Relaxed structures: Pnma NiSi(001) on P4mm BaTiO3(110)

4 cells of NiSi(001) on 3 of BaTiO3(110), with [010] along [1-11]; the film is strained by +4.1% and −3.8% in the plane and −0.8% along its normal. The learned potential PET-MAD placed the film on the substrate, for up to three pairs of terminations. DFT then relaxed up to 6 Å on each side of the interface, with the rest of the substrate held and the rest of the film rigid, and the same atoms of each slab alone.

The interface (21 Ba, 40 Ni, 63 O, 40 Si and 21 Ti atoms), relaxed in r2SCAN+rVV10:
185
Lattice="4.0379 5.6231 0 -8.0758 5.6231 0 0 0 48" pbc="T T F"
O -6.103 7.019 7.425
O -2.065 7.019 7.425
O 1.973 7.019 7.425
Ba -4.04 5.618 8.446
Ba -0.002 5.618 8.446
Ba -4.04 11.241 8.446
O -4.111 2.929 8.608
O -0.074 2.929 8.608
O -4.111 8.552 8.608
Ti -1.979 2.592 8.689
Ti -6.017 8.215 8.689
Ti -1.979 8.215 8.689
O -6.12 4.353 9.932
O -2.082 4.353 9.932
O 1.956 4.353 9.932
O -2.053 1.456 10.096
O -6.091 7.079 10.096
O -2.053 7.079 10.096
Ba 0.016 2.79 11.445
Ti -5.972 5.542 11.402
Ti -1.935 5.542 11.402
Ti 2.103 5.542 11.402
O -4.129 5.612 11.399
O -0.091 5.612 11.399
O 3.947 5.612 11.399
Ba -4.022 8.413 11.445
Ba 0.016 8.413 11.445
O -2.063 4.217 12.827
O 1.974 4.217 12.827
O -6.101 7.029 12.827
O -2.063 7.029 12.827
O 1.974 7.029 12.827
O -2.063 9.841 12.827
Ti -1.951 2.812 14.233
O -0.085 2.812 14.233
Ba -8.063 5.623 14.233
Ba -4.025 5.623 14.233
Ba 0.013 5.623 14.233
Ti -5.989 8.435 14.233
O -4.123 8.435 14.233
Ti -1.951 8.435 14.233
O -0.085 8.435 14.233
O -2.063 4.217 15.639
O 1.974 4.217 15.639
O -6.101 7.029 15.639
O -2.063 7.029 15.639
O 1.974 7.029 15.639
O -2.063 9.841 15.639
Ba -4.025 2.812 17.045
Ba 0.013 2.812 17.045
Ti -5.989 5.623 17.045
O -4.123 5.623 17.045
Ti -1.951 5.623 17.045
O -0.085 5.623 17.045
Ti 2.087 5.623 17.045
O 3.953 5.623 17.045
Ba -4.025 8.435 17.045
O -2.063 4.217 18.451
O 1.974 4.217 18.451
O -6.101 7.029 18.451
O -2.063 7.029 18.451
O 1.974 7.029 18.451
O -2.063 9.841 18.451
Ti -1.951 2.812 19.856
O -0.085 2.812 19.856
Ba -8.063 5.623 19.856
Ba -4.025 5.623 19.856
Ba 0.013 5.623 19.856
Ti -5.989 8.435 19.856
O -4.123 8.435 19.856
Ti -1.951 8.435 19.856
O -0.085 8.435 19.856
O -2.048 4.231 21.33
O 1.982 4.226 21.313
O -6.107 7.041 21.294
O -2.066 7.05 21.281
O 1.971 7.034 21.278
O -2.053 9.861 21.324
Ba -4.012 2.839 22.63
Ti -5.996 5.64 22.636
Ti 2.075 5.624 22.638
Ba -4.032 8.46 22.639
Ba 0.01 2.84 22.662
Ti -1.935 5.598 22.687
O 3.945 5.648 22.702
O -4.144 5.659 22.724
O -0.071 5.651 22.721
O -2.056 1.48 24.048
O -2.06 7.149 24.04
O -6.107 7.107 24.092
O 1.965 4.322 24.191
O -6.146 4.355 24.223
O -2.105 4.42 24.217
Ti -1.915 8.419 25.3
Ti -1.946 2.72 25.388
O -4.129 2.955 25.42
O -0.101 3.006 25.416
Ti -6.01 8.422 25.371
O -4.157 8.491 25.493
Ba 3.989 5.642 25.552
Ba -4.079 5.715 25.597
Ba 0.072 5.671 25.714
O -1.99 7.095 26.736
O -2.024 1.608 26.777
O -6.363 7.139 26.808
Si 1.011 1.614 28.315
Si 2.457 4.461 28.282
Si -1.735 7.471 28.323
Ni -1.517 1.23 28.645
Ni -5.598 4.014 28.845
Ni 0.379 3.797 28.93
Si -3.365 4.447 28.858
Ni -3.72 6.669 29.073
Ni -3.712 10.938 29.304
Ni 0.225 7.991 29.417
Ni -1.51 5.505 29.465
Ni -5.605 8.217 29.673
Si -1.502 3.099 29.895
Si 0.737 5.847 29.876
Si -3.409 8.766 29.889
Si -5.597 5.916 30.012
Si -0.958 0.698 30.863
Si -0.976 9.113 31.015
Si 1.052 3.519 31.084
Si -2.919 6.303 31.117
Ni -2.766 4.036 31.516
Ni -0.69 6.838 31.571
Ni -6.819 6.853 31.61
Ni -4.729 9.693 31.566
Ni -0.762 2.617 32.171
Ni -4.777 5.452 32.239
Ni 1.335 5.485 32.173
Ni -2.738 8.273 32.214
Si -0.971 4.913 32.735
Si -5.016 7.75 32.735
Si -3.007 2.115 32.757
Si -7.048 4.924 32.78
Si 0.61 1.711 33.764
Si -3.428 4.523 33.764
Si 2.629 4.523 33.764
Si -1.409 7.334 33.764
Ni -1.656 1.179 34.311
Ni -5.694 3.991 34.311
Ni 0.363 3.99 34.311
Ni -3.675 6.802 34.311
Ni -3.675 2.585 34.971
Ni -7.713 5.396 34.971
Ni -1.657 5.396 34.971
Ni -5.694 8.208 34.971
Si -1.41 3.117 35.519
Si -5.448 5.929 35.519
Si 0.609 5.929 35.519
Si -3.429 8.74 35.519
Si -0.982 0.714 36.514
Si -5.02 3.525 36.514
Si 1.037 3.525 36.514
Si -3.001 6.337 36.514
Ni -2.76 4.062 37.046
Ni -6.798 6.874 37.046
Ni -0.741 6.874 37.046
Ni -4.779 9.685 37.046
Ni -0.723 2.643 37.712
Ni -4.761 5.455 37.712
Ni 1.296 5.455 37.712
Ni -2.742 8.266 37.712
Si -2.97 2.1 38.172
Si -7.007 4.912 38.172
Si -0.951 4.912 38.172
Si -4.989 7.723 38.172
Si 0.625 1.698 39.312
Si -3.413 4.509 39.312
Si 2.644 4.509 39.312
Si -1.394 7.321 39.312
Ni -1.588 1.128 39.704
Ni -5.626 3.94 39.704
Ni 0.431 3.94 39.704
Ni -3.607 6.751 39.704
Ni -3.581 2.519 40.345
Ni -7.619 5.33 40.345
Ni -1.563 5.33 40.345
Ni -5.6 8.142 40.345
Si -1.403 3.11 40.618
Si -5.441 5.921 40.618
Si 0.616 5.921 40.618
Si -3.422 8.733 40.618

The strained slab of Pnma NiSi(001) alone (40 Ni and 40 Si atoms), relaxed in r2SCAN+rVV10:
80
Lattice="4.0379 5.6231 0 -8.0758 5.6231 0 0 0 25.6" pbc="T T F"
Si 2.389 4.686 6.603
Si -1.648 7.497 6.603
Si 0.71 1.643 7.048
Si -3.328 4.455 7.046
Ni -1.544 1.223 7.165
Ni 0.364 3.876 7.171
Ni -5.582 4.035 7.165
Ni -3.674 6.688 7.171
Ni -1.522 5.532 7.72
Ni 0.274 8.042 7.716
Ni -5.56 8.344 7.72
Ni -3.764 10.853 7.716
Si -1.495 3.183 8.209
Si 0.686 5.879 8.241
Si -5.533 5.994 8.208
Si -3.352 8.69 8.241
Si -0.968 0.676 9.3
Si -5.006 3.488 9.3
Si 1.082 3.522 9.305
Si -2.956 6.334 9.305
Ni -2.774 4.066 9.825
Ni -6.811 6.878 9.825
Ni -0.71 6.851 9.851
Ni -4.748 9.663 9.851
Ni -0.744 2.657 10.476
Ni -4.782 5.468 10.476
Ni 1.289 5.46 10.507
Ni -2.749 8.272 10.507
Si -3.008 2.124 11.039
Si -7.046 4.936 11.039
Si -0.992 4.931 11.037
Si -5.03 7.743 11.037
Si 0.6 1.72 12.049
Si -3.438 4.532 12.049
Si 2.619 4.532 12.049
Si -1.419 7.343 12.049
Ni -1.666 1.188 12.596
Ni -5.704 3.999 12.596
Ni 0.353 3.999 12.596
Ni -3.685 6.811 12.596
Ni -3.685 2.594 13.257
Ni -7.723 5.405 13.257
Ni -1.667 5.405 13.257
Ni -5.704 8.217 13.257
Si -1.42 3.126 13.804
Si -5.458 5.938 13.804
Si 0.599 5.937 13.804
Si -3.439 8.749 13.804
Si -0.992 0.722 14.8
Si -5.03 3.534 14.8
Si 1.027 3.534 14.8
Si -3.011 6.345 14.8
Ni -2.77 4.071 15.331
Ni -6.808 6.883 15.331
Ni -0.751 6.883 15.331
Ni -4.789 9.694 15.331
Ni -0.733 2.652 15.997
Ni -4.771 5.464 15.997
Ni 1.286 5.464 15.997
Ni -2.752 8.275 15.997
Si -2.98 2.109 16.457
Si -7.017 4.921 16.457
Si -0.961 4.92 16.457
Si -4.998 7.732 16.457
Si 0.615 1.707 17.597
Si -3.423 4.518 17.597
Si 2.634 4.518 17.597
Si -1.404 7.33 17.597
Ni -1.598 1.137 17.989
Ni -5.636 3.949 17.989
Ni 0.421 3.949 17.989
Ni -3.617 6.76 17.989
Ni -3.591 2.528 18.63
Ni -7.629 5.339 18.63
Ni -1.573 5.339 18.63
Ni -5.61 8.151 18.63
Si -1.413 3.119 18.904
Si -5.45 5.93 18.904
Si 0.606 5.93 18.904
Si -3.432 8.742 18.904
